Relaxed structures from a DFT study of the ligand transfer F* + Hhfac → hfac* + HF, which hands hfac to a top La atom (originally bonded to 9 F) on LaF3(0001)

They can include metastable forms and reference structures, such as a clean host or a free molecule. Learned potentials proposed many of the starting structures, and made any amorphous part.

A slab (C5F87H2La27O2), relaxed in r2SCAN+rVV10 with the first 24 atoms held:
123
Lattice="12.3864 0 0 6.1932 10.727 0 0 0 27.5" pbc="T T F"
F 9.851 0.834 6.003
F 6.738 0.966 6.004
F 1.99 1.778 6.003
F 3.66 4.408 6.004
F 12.938 4.535 6
F 8.18 5.353 6.004
F 9.845 7.982 6
F 6.738 8.114 6.003
F 14.376 8.937 6
F 10.323 3.577 6.57
F 16.513 7.152 6.57
F 10.322 10.725 6.57
F 0 0 7.025
F 6.193 3.575 7.03
F 12.386 7.151 7.018
La 8.314 2.275 7.205
La 4.007 2.389 7.205
La 12.455 2.486 7.204
La 14.505 5.848 7.205
La 10.198 5.968 7.205
La 6.259 6.062 7.205
La 8.312 9.424 7.204
La 16.392 9.543 7.204
La 12.455 9.638 7.205
F 8.259 0.001 8.012
F 2.063 3.574 8.01
F 8.257 7.153 8.013
F 2.273 0.9 8.408
F 5.838 1.159 8.419
F 10.471 1.52 8.415
F 8.468 4.474 8.41
F 12.032 4.73 8.411
F 4.274 5.093 8.412
F 14.66 8.051 8.412
F 5.835 8.309 8.41
F 10.468 8.67 8.409
F 8.121 2.136 9.616
F 12.67 2.375 9.615
F 3.973 2.628 9.606
F 14.306 5.711 9.607
F 6.476 5.961 9.603
F 10.188 6.206 9.603
F 8.106 9.306 9.607
F 12.672 9.527 9.603
F 16.383 9.782 9.613
F 4.137 0 10.377
F 10.318 3.574 10.375
F 4.126 7.146 10.373
La 6.198 1.148 10.849
La 2.111 1.204 10.831
La 10.275 1.222 10.849
F 6.186 3.574 10.849
La 12.38 4.718 10.837
La 4.084 4.788 10.835
La 8.294 4.781 10.837
La 6.184 8.296 10.833
La 10.287 8.368 10.83
La 14.493 8.358 10.839
F 12.383 0.004 10.915
F 12.387 7.148 10.879
F 14.441 3.568 11.288
F 8.259 7.158 11.261
F 14.453 10.717 11.284
F 4.255 2.12 12.065
F 12.066 2.439 12.083
F 8.408 2.628 12.093
F 10.444 5.685 12.058
F 5.898 5.98 12.06
F 14.619 6.187 12.063
F 16.626 9.246 12.075
F 12.108 9.56 12.056
F 8.448 9.766 12.066
F 8.113 5.152 13.223
F 10.118 0.875 13.267
F 6.568 1.141 13.273
F 1.887 1.501 13.255
F 3.907 4.463 13.254
F 12.697 4.784 13.282
F 10.185 8.056 13.265
F 6.555 8.326 13.256
F 14.284 8.6 13.281
F 4.126 0.016 13.671
F 10.276 3.556 13.727
F 4.155 7.136 13.68
La 4.04 2.29 14.47
La 8.357 2.34 14.547
La 12.295 2.477 14.478
La 10.286 5.85 14.455
La 14.585 5.978 14.463
La 6.177 6.063 14.457
La 16.478 9.407 14.481
La 8.382 9.559 14.467
La 12.302 9.614 14.454
F 6.186 3.568 14.621
F 12.399 7.144 14.732
F 6.197 10.717 14.666
F 14.423 3.589 15.067
F 8.287 7.187 15.085
F 14.446 10.667 15.1
F 8.634 4.522 15.624
F 2.517 0.853 15.674
F 5.654 0.934 15.668
F 10.404 1.709 15.678
F 11.791 4.5 15.701
F 4.252 5.328 15.66
F 14.988 7.946 15.703
F 5.681 8.097 15.682
F 10.387 8.962 15.684
H 5.692 2.339 17.007
O 7.461 2.55 17.149
O 4.846 2.83 17.223
F 2.79 4.386 17.713
C 7.515 3.613 17.779
C 5.127 3.957 17.832
F 9.887 3.406 17.883
C 6.381 4.413 18.108
F 9.058 5.384 18.23
C 8.861 4.065 18.385
C 3.899 4.664 18.395
F 4.072 5.982 18.44
H 6.502 5.333 18.66
F 8.809 3.823 19.714
F 3.717 4.226 19.657

A slab (C5F87H2La27O2), relaxed in r2SCAN+rVV10 with the first 24 atoms held:
123
Lattice="12.3864 0 0 6.1932 10.727 0 0 0 27.5" pbc="T T F"
F 9.851 0.834 6.003
F 6.738 0.966 6.004
F 1.99 1.778 6.003
F 3.66 4.408 6.004
F 12.938 4.535 6
F 8.18 5.353 6.004
F 9.845 7.982 6
F 6.738 8.114 6.003
F 14.376 8.937 6
F 10.323 3.577 6.57
F 16.513 7.152 6.57
F 10.322 10.725 6.57
F 0 0 7.025
F 6.193 3.575 7.03
F 12.386 7.151 7.018
La 8.314 2.275 7.205
La 4.007 2.389 7.205
La 12.455 2.486 7.204
La 14.505 5.848 7.205
La 10.198 5.968 7.205
La 6.259 6.062 7.205
La 8.312 9.424 7.204
La 16.392 9.543 7.204
La 12.455 9.638 7.205
F 8.257 0.001 8.027
F 2.065 3.575 8.028
F 8.256 7.151 8.027
F 2.29 0.911 8.412
F 5.838 1.133 8.407
F 10.451 1.528 8.41
F 8.487 4.487 8.413
F 12.031 4.713 8.405
F 4.257 5.109 8.413
F 14.673 8.067 8.403
F 5.836 8.288 8.412
F 10.452 8.675 8.408
F 8.074 2.179 9.609
F 12.654 2.327 9.606
F 4.053 2.65 9.6
F 14.26 5.762 9.6
F 6.465 5.901 9.607
F 10.241 6.223 9.606
F 8.073 9.327 9.607
F 12.654 9.477 9.607
F 16.425 9.797 9.605
F 4.124 -0.001 10.342
F 10.322 3.576 10.346
F 4.132 7.149 10.346
La 2.105 1.197 10.845
La 6.17 1.156 10.835
La 10.295 1.228 10.841
La 12.368 4.73 10.833
La 4.11 4.797 10.844
La 8.301 4.773 10.843
La 6.177 8.303 10.84
La 14.495 8.348 10.827
La 10.297 8.378 10.839
F 6.198 3.578 11.025
F 12.387 7.155 11.025
F 6.191 10.725 11.02
F 8.254 0 11.268
F 14.45 3.578 11.256
F 8.259 7.153 11.263
F 4.158 2.088 12.045
F 14.693 6.134 12.042
F 12.115 2.502 12.06
F 8.503 2.572 12.067
F 10.359 5.664 12.056
F 5.922 6.077 12.062
F 16.55 9.239 12.058
F 8.5 9.712 12.064
F 12.098 9.662 12.06
F 6.456 1.345 13.247
F 10.312 0.895 13.261
F 1.809 1.34 13.27
F 4.108 4.476 13.273
F 12.644 4.903 13.254
F 8.028 4.966 13.272
F 10.303 8.049 13.274
F 6.464 8.469 13.275
F 14.191 8.481 13.251
F 4.122 0.006 13.694
F 10.319 3.567 13.676
F 16.515 7.16 13.663
La 14.539 6.026 14.434
La 4.16 2.264 14.481
La 8.361 2.428 14.475
La 12.288 2.446 14.47
La 10.302 5.831 14.464
La 6.095 6.044 14.475
La 16.507 9.418 14.463
La 8.36 9.604 14.474
La 12.285 9.578 14.461
F 6.204 3.604 14.851
F 14.452 3.588 14.907
F 12.37 7.141 14.895
F 8.254 7.164 14.945
F 14.462 10.714 14.891
F 18.573 10.722 14.889
F 5.746 0.854 15.649
F 2.534 0.921 15.715
F 10.327 1.785 15.685
F 8.789 4.445 15.69
F 11.857 4.466 15.674
F 4.085 5.43 15.686
F 14.95 8.042 15.673
F 5.647 8.053 15.698
F 10.315 8.974 15.695
O 4.189 2.858 17.017
H 2.453 2.587 17.242
F 6.222 5.295 17.333
O 14.074 2.972 17.741
F 6.709 3.212 17.704
C 4.41 3.776 17.813
C 5.886 4.195 18.044
F 12.626 5.369 18.361
C 14.498 3.969 18.472
C 3.398 4.412 18.58
C 13.358 4.648 19.218
H 3.632 5.228 19.245
F 6.084 4.492 19.335
F 12.564 3.747 19.796
F 13.824 5.472 20.164

A slab (C5F86HLa27O2), relaxed in r2SCAN+rVV10 with the first 24 atoms held:
121
Lattice="12.3864 0 0 6.1932 10.727 0 0 0 27.5" pbc="T T F"
F 9.851 0.834 6.003
F 6.738 0.966 6.004
F 1.99 1.778 6.003
F 3.66 4.408 6.004
F 12.938 4.535 6
F 8.18 5.353 6.004
F 9.845 7.982 6
F 6.738 8.114 6.003
F 14.376 8.937 6
F 10.323 3.577 6.57
F 16.513 7.152 6.57
F 10.322 10.725 6.57
F 0 0 7.025
F 6.193 3.575 7.03
F 12.386 7.151 7.018
La 8.314 2.275 7.205
La 4.007 2.389 7.205
La 12.455 2.486 7.204
La 14.505 5.848 7.205
La 10.198 5.968 7.205
La 6.259 6.062 7.205
La 8.312 9.424 7.204
La 16.392 9.543 7.204
La 12.455 9.638 7.205
F 8.262 0.003 8.007
F 2.064 3.575 8.007
F 8.254 7.149 8.007
F 2.25 0.899 8.433
F 5.846 1.175 8.417
F 10.475 1.518 8.408
F 8.464 4.47 8.405
F 12.036 4.743 8.397
F 4.286 5.078 8.394
F 14.634 8.054 8.394
F 5.845 8.324 8.399
F 10.482 8.647 8.419
F 8.153 2.148 9.62
F 12.647 2.42 9.619
F 3.967 2.599 9.617
F 14.35 5.699 9.605
F 6.466 5.98 9.614
F 10.159 6.161 9.61
F 8.157 9.277 9.616
F 12.659 9.587 9.61
F 16.345 9.758 9.617
F 16.514 7.159 10.332
F 10.318 10.722 10.408
F 10.333 3.576 10.473
F 12.405 7.163 10.643
F 6.173 3.578 10.724
F 6.193 10.705 10.708
La 6.19 1.153 10.848
La 10.285 1.202 10.824
La 12.399 4.745 10.803
La 4.083 4.797 10.805
La 8.284 4.779 10.821
La 6.199 8.287 10.817
La 10.29 8.353 10.845
La 14.492 8.377 10.808
La 2.087 1.205 10.866
F 8.241 0.007 11.214
F 2.072 3.553 11.212
F 8.271 7.161 11.212
F 4.275 2.055 12.11
F 12.102 2.242 12.11
F 8.345 2.691 12.11
F 10.571 5.774 12.087
F 5.794 5.977 12.096
F 14.655 6.29 12.079
F 16.733 9.21 12.115
F 12.041 9.508 12.093
F 8.422 9.853 12.113
F 12.936 4.441 13.132
F 8.25 5.396 13.144
F 9.818 0.866 13.173
F 3.71 4.489 13.205
F 6.638 8.138 13.22
F 14.435 8.85 13.196
F 6.467 0.993 13.338
F 10.02 8.242 13.385
F 2.079 1.464 13.505
F 12.464 7.034 13.632
F 6.276 3.668 13.693
F 12.282 0.063 13.924
F 10.306 3.602 14.022
F 4.132 7.137 14.294
La 14.412 5.855 14.45
La 8.234 2.316 14.513
La 4.312 2.501 14.47
La 12.368 2.459 14.494
La 6.303 5.971 14.464
La 10.289 6.018 14.48
La 12.413 9.322 14.481
La 8.105 9.58 14.528
La 16.434 9.593 14.486
F 4.161 0.031 14.651
F 2.151 3.497 15.241
F 8.262 7.226 15.196
F 14.35 10.66 15.225
F 8.2 4.51 15.529
F 12.214 4.945 15.477
F 10.468 1.369 15.561
F 4.643 4.716 15.606
F 14.221 7.924 15.579
F 5.953 8.755 15.63
F 11.189 7.792 15.749
F 6.186 2.002 15.777
O 1.295 0.886 16.183
O 9.204 9.469 16.769
C 1.873 1.335 17.211
F 12.49 2.927 17.249
F 12.061 10.037 17.211
C 9.731 10.317 17.501
C 3.044 0.872 17.799
C 13.569 2.502 17.943
F 14.38 3.544 18.13
C 11.069 9.899 18.148
F 11.059 8.638 18.544
H 3.489 1.443 18.601
F 13.129 2.102 19.142
F 11.42 10.67 19.18

A slab (C5F87H2La27O2), relaxed in r2SCAN+rVV10 with the first 24 atoms held:
123
Lattice="12.3864 0 0 6.1932 10.727 0 0 0 27.5" pbc="T T F"
F 9.851 0.834 6.003
F 6.738 0.966 6.004
F 1.99 1.778 6.003
F 3.66 4.408 6.004
F 12.938 4.535 6
F 8.18 5.353 6.004
F 9.845 7.982 6
F 6.738 8.114 6.003
F 14.376 8.937 6
F 10.323 3.577 6.57
F 16.513 7.152 6.57
F 10.322 10.725 6.57
F 0 0 7.025
F 6.193 3.575 7.03
F 12.386 7.151 7.018
La 8.314 2.275 7.205
La 4.007 2.389 7.205
La 12.455 2.486 7.204
La 14.505 5.848 7.205
La 10.198 5.968 7.205
La 6.259 6.062 7.205
La 8.312 9.424 7.204
La 16.392 9.543 7.204
La 12.455 9.638 7.205
F 14.449 3.575 8.014
F 8.258 7.152 8.012
F 14.452 10.726 8.014
F 2.273 0.901 8.411
F 5.834 1.152 8.41
F 10.47 1.519 8.406
F 8.471 4.479 8.419
F 12.028 4.728 8.41
F 4.275 5.097 8.421
F 14.663 8.055 8.41
F 5.836 8.306 8.408
F 10.466 8.673 8.412
F 8.116 2.133 9.599
F 12.662 2.369 9.61
F 3.988 2.632 9.607
F 14.291 5.726 9.607
F 6.485 5.966 9.608
F 10.195 6.216 9.609
F 8.105 9.298 9.612
F 12.667 9.517 9.604
F 16.393 9.784 9.609
F 4.131 0.006 10.37
F 10.317 3.582 10.371
F 4.129 7.143 10.367
La 6.192 1.149 10.831
La 2.11 1.214 10.837
La 10.288 1.225 10.827
La 12.375 4.724 10.835
La 8.296 4.799 10.848
La 6.184 8.291 10.837
La 10.29 8.377 10.842
La 14.496 8.358 10.834
F 6.199 3.578 10.866
La 4.097 4.79 10.855
F 12.388 7.151 10.923
F 6.194 10.725 10.926
F 14.444 3.582 11.281
F 8.264 7.162 11.296
F 14.457 10.722 11.27
F 4.25 2.137 12.066
F 12.094 2.437 12.069
F 8.43 2.618 12.05
F 10.419 5.691 12.064
F 5.91 5.989 12.068
F 14.647 6.187 12.063
F 16.609 9.232 12.072
F 12.101 9.59 12.058
F 8.467 9.774 12.074
F 10.127 0.882 13.238
F 6.55 1.174 13.238
F 6.545 8.351 13.249
F 1.897 1.515 13.25
F 3.937 4.482 13.293
F 12.695 4.814 13.271
F 8.097 5.057 13.287
F 10.224 8.067 13.28
F 14.257 8.588 13.274
F 4.127 0.029 13.688
F 10.325 3.556 13.663
F 4.147 7.144 13.716
La 8.37 2.36 14.442
La 4.058 2.29 14.485
La 12.312 2.477 14.475
La 10.298 5.829 14.467
La 14.554 6.005 14.459
La 6.159 6.09 14.513
La 16.473 9.429 14.474
La 8.375 9.562 14.473
La 12.295 9.629 14.461
F 12.386 0.014 14.65
F 6.193 3.588 14.678
F 12.379 7.154 14.769
F 8.306 7.166 15.01
F 14.431 3.606 15.071
F 14.443 10.701 15.065
F 5.72 0.999 15.649
F 2.492 0.87 15.661
F 10.379 1.728 15.656
F 8.806 4.328 15.682
F 11.826 4.499 15.694
F 4.148 5.361 15.74
F 14.957 7.992 15.693
F 5.696 8.178 15.666
F 10.377 9.01 15.702
H 4.779 4.29 16.811
O 6.583 5.469 16.992
O 4.663 3.36 17.167
F 9.105 6.256 17.559
C 7.277 4.707 17.66
C 5.681 2.848 17.816
F 4.248 0.956 17.953
C 6.909 3.383 18.052
C 8.59 5.252 18.274
F 6.347 0.654 18.423
F 9.52 4.307 18.418
C 5.326 1.515 18.48
H 7.602 2.801 18.643
F 8.297 5.734 19.497
F 5.071 1.753 19.784

A slab (C5F87H2La27O2), relaxed in r2SCAN+rVV10 with the first 24 atoms held:
123
Lattice="12.3864 0 0 6.1932 10.727 0 0 0 27.5" pbc="T T F"
F 9.851 0.834 6.003
F 6.738 0.966 6.004
F 1.99 1.778 6.003
F 3.66 4.408 6.004
F 12.938 4.535 6
F 8.18 5.353 6.004
F 9.845 7.982 6
F 6.738 8.114 6.003
F 14.376 8.937 6
F 10.323 3.577 6.57
F 16.513 7.152 6.57
F 10.322 10.725 6.57
F 0 0 7.025
F 6.193 3.575 7.03
F 12.386 7.151 7.018
La 8.314 2.275 7.205
La 4.007 2.389 7.205
La 12.455 2.486 7.204
La 14.505 5.848 7.205
La 10.198 5.968 7.205
La 6.259 6.062 7.205
La 8.312 9.424 7.204
La 16.392 9.543 7.204
La 12.455 9.638 7.205
F 8.259 0.001 8.011
F 2.063 3.574 8.009
F 8.257 7.153 8.012
F 2.271 0.9 8.408
F 5.838 1.16 8.419
F 10.472 1.519 8.415
F 8.467 4.473 8.41
F 12.031 4.731 8.412
F 4.275 5.092 8.412
F 14.659 8.05 8.413
F 5.835 8.311 8.41
F 10.469 8.669 8.409
F 8.124 2.133 9.616
F 12.67 2.379 9.615
F 3.969 2.626 9.606
F 14.308 5.709 9.607
F 6.477 5.966 9.603
F 10.185 6.205 9.603
F 8.109 9.304 9.607
F 12.673 9.53 9.604
F 16.379 9.781 9.613
F 4.137 0 10.38
F 10.317 3.574 10.378
F 4.126 7.146 10.377
La 6.2 1.148 10.849
La 2.11 1.205 10.831
La 10.274 1.221 10.849
F 6.186 3.574 10.836
La 12.381 4.718 10.838
La 4.083 4.786 10.835
La 8.294 4.782 10.837
La 6.185 8.296 10.832
La 10.286 8.368 10.83
La 14.492 8.358 10.838
F 12.383 0.003 10.904
F 12.387 7.148 10.871
F 14.441 3.568 11.289
F 8.26 7.158 11.262
F 14.453 10.717 11.284
F 4.261 2.124 12.066
F 12.066 2.433 12.083
F 8.402 2.631 12.093
F 10.448 5.687 12.059
F 5.899 5.973 12.06
F 14.615 6.189 12.064
F 16.63 9.249 12.076
F 12.107 9.556 12.057
F 8.443 9.768 12.067
F 8.116 5.157 13.224
F 10.108 0.875 13.265
F 6.57 1.137 13.274
F 1.892 1.51 13.254
F 3.902 4.464 13.255
F 12.699 4.779 13.283
F 10.18 8.056 13.265
F 6.56 8.318 13.254
F 14.287 8.604 13.282
F 4.124 0.016 13.671
F 10.277 3.555 13.727
F 4.155 7.137 13.68
La 4.038 2.29 14.471
La 8.357 2.338 14.547
La 12.297 2.478 14.479
La 10.285 5.85 14.456
La 14.586 5.977 14.463
La 6.178 6.064 14.458
La 16.476 9.409 14.481
La 8.381 9.557 14.467
La 12.302 9.615 14.454
F 6.186 3.567 14.616
F 12.399 7.144 14.726
F 6.196 10.717 14.653
F 14.424 3.59 15.074
F 8.288 7.186 15.091
F 14.444 10.666 15.106
F 8.633 4.52 15.624
F 2.512 0.852 15.673
F 5.651 0.935 15.668
F 10.408 1.703 15.676
F 11.79 4.502 15.702
F 4.254 5.329 15.66
F 14.987 7.945 15.704
F 5.683 8.102 15.68
F 10.388 8.962 15.684
H 5.691 2.34 17.007
O 7.461 2.548 17.148
O 4.846 2.832 17.224
F 2.793 4.391 17.715
C 7.517 3.611 17.779
C 5.13 3.958 17.832
F 9.888 3.401 17.88
C 6.384 4.412 18.108
F 9.062 5.38 18.23
C 8.864 4.061 18.384
C 3.903 4.668 18.396
F 4.078 5.986 18.44
H 6.506 5.333 18.659
F 8.812 3.818 19.712
F 3.721 4.231 19.658

A slab (C5F87H2La27O2), relaxed in r2SCAN+rVV10 with the first 24 atoms held:
123
Lattice="12.3864 0 0 6.1932 10.727 0 0 0 27.5" pbc="T T F"
F 9.851 0.834 6.003
F 6.738 0.966 6.004
F 1.99 1.778 6.003
F 3.66 4.408 6.004
F 12.938 4.535 6
F 8.18 5.353 6.004
F 9.845 7.982 6
F 6.738 8.114 6.003
F 14.376 8.937 6
F 10.323 3.577 6.57
F 16.513 7.152 6.57
F 10.322 10.725 6.57
F 0 0 7.025
F 6.193 3.575 7.03
F 12.386 7.151 7.018
La 8.314 2.275 7.205
La 4.007 2.389 7.205
La 12.455 2.486 7.204
La 14.505 5.848 7.205
La 10.198 5.968 7.205
La 6.259 6.062 7.205
La 8.312 9.424 7.204
La 16.392 9.543 7.204
La 12.455 9.638 7.205
F 8.258 0.001 8.013
F 2.065 3.576 8.011
F 8.256 7.15 8.012
F 2.274 0.9 8.42
F 5.834 1.154 8.415
F 10.471 1.522 8.415
F 8.472 4.475 8.414
F 12.029 4.731 8.41
F 4.275 5.099 8.415
F 14.661 8.053 8.409
F 5.834 8.306 8.409
F 10.469 8.668 8.409
F 8.111 2.139 9.608
F 12.675 2.38 9.61
F 3.987 2.637 9.608
F 14.298 5.718 9.605
F 6.479 5.956 9.607
F 10.19 6.21 9.604
F 8.108 9.287 9.606
F 12.67 9.523 9.604
F 16.383 9.785 9.606
F 4.125 0.003 10.368
F 10.323 3.575 10.38
F 4.127 7.149 10.368
La 6.185 1.15 10.844
La 10.283 1.219 10.842
La 12.38 4.725 10.837
La 4.092 4.792 10.841
La 8.299 4.785 10.842
La 6.184 8.295 10.831
La 10.283 8.371 10.83
La 14.495 8.36 10.832
F 0.004 0 10.909
La 2.111 1.218 10.853
F 6.193 3.578 10.889
F 12.386 7.155 10.906
F 14.447 3.579 11.3
F 8.257 7.156 11.286
F 14.45 10.723 11.286
F 4.232 2.119 12.066
F 12.113 2.429 12.065
F 8.435 2.607 12.068
F 10.421 5.7 12.056
F 5.904 6.003 12.064
F 14.633 6.178 12.056
F 16.614 9.267 12.062
F 12.081 9.592 12.054
F 8.453 9.76 12.061
F 10.185 0.898 13.268
F 6.537 1.188 13.259
F 1.888 1.451 13.308
F 3.97 4.477 13.266
F 12.687 4.807 13.267
F 8.082 5.07 13.251
F 10.19 8.068 13.279
F 6.528 8.359 13.254
F 14.256 8.593 13.257
F 4.105 0.029 13.707
F 10.31 3.564 13.659
F 4.135 7.162 13.654
La 8.368 9.538 14.45
La 12.295 9.614 14.448
La 4.086 2.313 14.508
La 8.373 2.388 14.486
La 12.292 2.477 14.466
La 10.282 5.833 14.459
La 14.568 5.997 14.46
La 6.117 6.052 14.474
La 16.478 9.418 14.468
F 6.197 3.566 14.659
F 6.201 10.723 14.735
F 12.375 7.15 14.763
F 14.425 3.586 15.035
F 8.265 7.161 15.044
F 14.459 10.707 15.042
F 5.689 0.874 15.661
F 10.373 1.78 15.688
F 8.745 4.445 15.651
F 11.816 4.496 15.684
F 4.167 5.414 15.653
F 14.95 8.004 15.676
F 5.665 8.099 15.671
F 10.35 8.995 15.705
F 2.517 0.84 15.771
O 4.253 2.632 17.096
H 3.028 0.684 17.246
F 7.414 2.539 17.264
F 6.243 4.375 17.377
C 5.134 2.32 17.894
C 6.422 3.185 17.938
O 3.087 0.135 18.085
C 4.14 0.276 18.825
C 5.123 1.223 18.795
F 6.86 3.368 19.186
F 10.55 8.7 19.219
H 5.934 1.123 19.499
C 10.398 9.872 19.849
F 9.265 9.82 20.557
F 11.416 10.019 20.702

A slab (C5F86HLa27O2), relaxed in r2SCAN+rVV10 with the first 24 atoms held:
121
Lattice="12.3864 0 0 6.1932 10.727 0 0 0 27.5" pbc="T T F"
F 9.851 0.834 6.003
F 6.738 0.966 6.004
F 1.99 1.778 6.003
F 3.66 4.408 6.004
F 12.938 4.535 6
F 8.18 5.353 6.004
F 9.845 7.982 6
F 6.738 8.114 6.003
F 14.376 8.937 6
F 10.323 3.577 6.57
F 16.513 7.152 6.57
F 10.322 10.725 6.57
F 0 0 7.025
F 6.193 3.575 7.03
F 12.386 7.151 7.018
La 8.314 2.275 7.205
La 4.007 2.389 7.205
La 12.455 2.486 7.204
La 14.505 5.848 7.205
La 10.198 5.968 7.205
La 6.259 6.062 7.205
La 8.312 9.424 7.204
La 16.392 9.543 7.204
La 12.455 9.638 7.205
F 8.257 0 8.008
F 2.066 3.576 8.001
F 8.257 7.15 8.004
F 2.264 0.897 8.433
F 5.832 1.162 8.414
F 10.48 1.52 8.417
F 8.473 4.469 8.417
F 12.029 4.739 8.412
F 4.28 5.099 8.415
F 14.65 8.049 8.409
F 5.832 8.312 8.407
F 10.478 8.663 8.407
F 8.126 2.127 9.608
F 12.686 2.411 9.613
F 3.966 2.638 9.608
F 14.314 5.699 9.605
F 6.485 5.97 9.6
F 10.174 6.201 9.605
F 8.125 9.263 9.602
F 12.669 9.544 9.615
F 16.362 9.779 9.602
F 4.118 0.006 10.37
F 10.331 3.57 10.412
F 16.512 7.151 10.381
La 6.183 1.149 10.843
La 10.284 1.209 10.84
F 6.19 3.578 10.844
La 12.389 4.729 10.839
La 4.089 4.79 10.839
La 8.299 4.789 10.843
La 6.191 8.294 10.82
La 10.28 8.371 10.828
La 14.495 8.367 10.832
F 6.204 10.724 10.828
La 2.108 1.228 10.872
F 12.388 7.162 10.851
F 2.066 3.58 11.329
F 8.258 7.155 11.282
F 14.446 10.725 11.29
F 5.911 5.981 12.049
F 4.24 2.113 12.062
F 12.15 2.369 12.072
F 8.406 2.62 12.068
F 10.452 5.716 12.061
F 14.599 6.189 12.055
F 16.649 9.301 12.055
F 12.046 9.585 12.083
F 8.438 9.787 12.062
F 6.562 8.313 13.241
F 14.268 8.653 13.239
F 10.141 0.909 13.257
F 6.528 1.179 13.259
F 3.97 4.492 13.272
F 12.708 4.758 13.263
F 8.11 5.104 13.255
F 10.112 8.056 13.27
F 1.937 1.444 13.407
F 10.317 3.566 13.644
F 16.5 7.18 13.618
F 4.093 0.027 13.798
La 4.142 2.331 14.527
La 8.377 2.381 14.475
La 12.301 2.49 14.466
La 10.263 5.835 14.467
La 14.561 5.992 14.459
La 6.099 6.069 14.453
La 16.457 9.434 14.461
La 8.364 9.49 14.452
La 12.31 9.63 14.485
F 6.228 3.604 14.616
F 6.211 10.715 14.647
F 12.368 7.146 14.68
F 14.434 3.59 15.073
F 8.244 7.137 15.088
F 14.466 10.72 15.067
F 5.621 8.111 15.641
F 5.75 0.919 15.677
F 10.393 1.765 15.67
F 8.754 4.39 15.668
F 11.818 4.517 15.68
F 4.165 5.483 15.655
F 14.892 8.017 15.651
F 10.371 8.927 15.698
O 2.545 0.853 16.061
O 4.344 2.974 16.913
F 7.664 9.395 17.11
C 2.373 0.847 17.325
F 12.473 0.299 17.5
C 7.509 10.567 17.792
C 3.891 2.652 18.013
C 2.945 1.639 18.294
F 5.559 4.052 18.967
F 7.548 10.277 19.084
C 4.379 3.492 19.214
H 2.662 1.475 19.321
F 3.49 4.471 19.458
F 4.489 2.755 20.332
